Relaxed point defects in Bi2OS2 (P4/nmm)

Each is one defect in a periodic cell, named by the atoms that it adds and removes. Nearby atoms may have rearranged, and its site needn't be the most stable one. Unless it was free, the lattice is the bulk crystal's, which may come from another functional.

One interstitial Ag atom (AgBi32O16S32, charge +1), relaxed in r2SCAN+rVV10:
81
Lattice="7.896 7.896 0 -7.896 7.896 0 0 0 13.9119" pbc="T T T"
Bi 0.882 0.987 1.096
Bi -2.843 8.883 1.116
Bi -2.927 4.918 1.202
Bi 0.978 4.95 1.204
Bi 1.017 8.883 1.215
Bi 4.922 8.883 1.209
Bi -2.927 12.848 1.202
Bi 0.978 12.816 1.204
S -0.974 2.959 2.574
S -0.986 6.907 2.576
S 2.97 6.932 2.562
S 2.97 10.834 2.562
S -0.986 10.858 2.576
S -0.974 14.806 2.574
S 2.973 3.329 2.81
S -4.923 6.541 2.81
Ag -4.969 8.883 3.228
Bi -0.927 2.931 5.087
Bi -1.008 6.942 5.087
Bi 2.973 6.955 5.069
Bi -1.008 10.824 5.087
Bi 2.973 10.811 5.069
Bi -0.927 14.835 5.087
Bi 2.98 3.159 5.396
Bi -4.916 6.71 5.396
S -6.866 8.883 5.498
S -2.982 8.883 5.501
S 0.965 8.883 5.461
S 4.97 8.883 5.455
S -2.929 4.875 5.559
S 0.972 4.992 5.557
S 4.967 4.994 5.559
S 0.972 12.774 5.557
S -0.963 2.956 8.429
S -0.987 6.912 8.423
S 2.974 6.911 8.415
S -0.987 10.853 8.423
S 2.974 10.855 8.416
S -0.963 14.809 8.429
S 2.975 2.981 8.492
S -4.921 6.888 8.492
Bi 0.981 0.987 8.804
Bi -2.939 4.913 8.798
Bi 0.982 4.957 8.795
Bi 4.957 4.957 8.798
Bi -2.935 8.883 8.805
Bi 1 8.882 8.763
Bi 4.937 8.883 8.762
Bi 0.982 12.809 8.795
S -2.938 4.931 11.308
S 0.995 4.94 11.305
S -6.907 8.883 11.305
S -2.933 8.883 11.305
S 1.001 8.883 11.276
S 4.947 8.883 11.274
S -2.938 12.834 11.308
S 0.995 12.825 11.305
Bi -1.007 2.984 12.575
Bi -4.921 6.914 12.64
Bi -0.95 6.889 12.581
Bi 2.969 6.9 12.62
Bi -4.921 10.851 12.64
Bi -0.95 10.876 12.581
Bi 2.969 10.865 12.62
Bi -1.007 14.782 12.575
O -0.944 8.883 13.843
O 6.88 8.883 13.831
O -2.954 2.957 13.863
O 0.984 2.964 13.867
O -4.925 4.945 13.895
O -0.976 4.934 13.86
O 2.971 4.925 13.894
O -2.941 6.908 13.871
O 0.997 6.915 13.864
O 4.942 6.913 13.862
O -4.924 8.883 13.892
O 2.972 8.883 13.875
O -2.941 10.857 13.871
O 0.997 10.851 13.864
O -0.976 12.831 13.86
O 0.984 14.802 13.867

One interstitial Ag atom (AgBi32O16S32, charge +3), loosely relaxed in r2SCAN+rVV10:
81
Lattice="7.896 7.896 0 -7.896 7.896 0 0 0 13.9119" pbc="T T T"
O -4.957 9.008 0.12
Bi -2.812 12.828 0.996
Bi 0.822 4.963 1.091
Bi -2.841 8.769 1.147
Bi 0.945 8.896 1.138
Bi 4.907 8.879 1.136
Bi -3.004 4.891 1.208
Bi -7.175 8.604 1.234
Bi 0.994 12.744 1.186
Ag -5.177 10.556 1.769
S -4.975 6.911 2.523
S 2.936 10.829 2.534
S -0.97 10.857 2.539
S -1.033 2.941 2.553
S -1.028 6.867 2.556
S -1.037 14.723 2.587
S 2.909 6.179 2.959
S 3.46 4.205 3.314
Bi -4.954 6.928 5.031
Bi 2.93 10.876 5.047
Bi -1.06 2.982 5.067
Bi 6.919 6.942 5.148
Bi -1.055 6.958 5.08
Bi -0.982 10.894 5.059
S 1.074 1.103 5.377
S -2.938 4.972 5.44
S 1.041 8.884 5.401
S 4.969 8.897 5.425
S -2.934 8.957 5.356
S 1.039 12.866 5.446
Bi 2.947 6.894 5.592
Bi 2.891 3.036 5.775
S 1.012 4.955 5.762
S -2.801 12.947 5.875
S -0.974 2.98 8.417
S -0.984 6.944 8.397
S -4.912 6.953 8.36
S -0.954 10.882 8.424
S 2.986 10.877 8.367
S -0.942 14.847 8.431
S 2.982 6.91 8.501
S 2.978 3.017 8.57
Bi -2.992 4.961 8.732
Bi 0.982 8.927 8.749
Bi 1.034 12.853 8.711
Bi 0.965 0.985 8.803
Bi 0.906 4.97 8.84
Bi -2.928 8.874 8.773
Bi 4.945 8.934 8.754
Bi -2.871 12.865 8.848
S 1.043 12.848 11.243
S 0.978 0.976 11.301
S 0.936 4.91 11.344
S -3.011 4.951 11.264
S -2.965 8.861 11.276
S 0.994 8.857 11.254
S 4.93 8.874 11.258
S -2.932 12.809 11.358
Bi -1.02 6.867 12.508
Bi -0.995 10.812 12.505
Bi -1.008 14.758 12.464
Bi -0.994 2.928 12.568
Bi 2.915 2.92 12.583
Bi -4.952 6.822 12.583
Bi 2.937 6.852 12.591
Bi 2.956 10.804 12.561
O -1.075 4.928 13.819
O -2.972 6.901 13.834
O 0.955 6.884 13.833
O 4.938 6.912 13.784
O -0.957 8.847 13.818
O 6.84 8.831 13.833
O -2.912 10.809 13.802
O 0.984 10.793 13.836
O -0.898 12.805 13.75
O 2.949 12.798 13.829
O 0.951 14.766 13.826
O 0.927 2.949 13.854
O 2.943 4.893 13.87
O 2.938 8.812 13.86
O 4.91 10.8 13.859

One interstitial Ag atom (AgBi32O16S32, charge -1), relaxed in r2SCAN+rVV10:
81
Lattice="7.896 7.896 0 -7.896 7.896 0 0 0 13.9119" pbc="T T T"
Bi 0.851 0.988 1.083
Bi -2.941 4.922 1.233
Bi 0.969 4.942 1.238
Bi -2.901 8.884 1.186
Bi 0.994 8.884 1.248
Bi 4.906 8.884 1.224
Bi -2.941 12.845 1.233
Bi 0.969 12.825 1.238
S -0.976 2.963 2.591
S -0.999 6.904 2.601
S 2.953 6.94 2.579
S 2.953 10.828 2.58
S -0.999 10.864 2.601
S -0.976 14.805 2.591
S 2.984 3.298 2.808
S -4.912 6.573 2.808
Ag -5.261 8.883 3.357
Bi -0.89 2.927 5.13
Bi -1.035 6.931 5.144
Bi 2.974 6.947 5.103
Bi -1.035 10.837 5.144
Bi 2.973 10.821 5.103
Bi -0.89 14.84 5.13
Bi 3.032 3.158 5.451
Bi -4.865 6.713 5.451
S 0.967 8.884 5.495
S 4.923 8.884 5.484
S -2.881 4.827 5.598
S 0.909 5.002 5.582
S 5.014 5.045 5.598
S -6.789 8.884 5.603
S -3.069 8.883 5.599
S 0.908 12.766 5.581
S -0.936 2.934 8.404
S -1.019 6.918 8.405
S 2.96 6.929 8.401
S -1.019 10.849 8.405
S 2.96 10.839 8.401
S -0.937 14.834 8.404
S 2.98 3.025 8.468
S -4.916 6.846 8.469
Bi 4.936 8.884 8.745
Bi -2.93 4.9 8.776
Bi 0.968 4.961 8.772
Bi 4.965 4.971 8.776
Bi -6.889 8.884 8.795
Bi -2.958 8.884 8.783
Bi 0.979 8.884 8.757
Bi 0.967 12.806 8.772
S -2.944 4.934 11.312
S 0.982 4.944 11.307
S -6.898 8.884 11.317
S -2.945 8.884 11.321
S 0.989 8.884 11.287
S 4.936 8.884 11.27
S -2.944 12.834 11.312
S 0.982 12.824 11.307
Bi -1.029 2.999 12.579
Bi -0.979 6.907 12.617
Bi 2.945 6.898 12.643
Bi 6.867 6.872 12.579
Bi -0.979 10.861 12.617
Bi 2.945 10.87 12.643
Bi -4.934 6.915 12.653
Bi -4.934 10.853 12.653
O 6.853 8.884 13.826
O 0.97 2.974 13.874
O -4.94 4.94 13.907
O -0.995 4.938 13.879
O 2.956 4.931 13.907
O -2.959 6.914 13.904
O 0.983 6.922 13.888
O 4.93 6.913 13.877
O -4.943 8.884 13.91
O -0.987 8.884 13.891
O 2.957 8.884 13.895
O 0.983 10.846 13.888
O -2.959 10.854 13.903
O 4.93 10.855 13.877
O -0.995 12.83 13.879
O 0.971 14.793 13.874
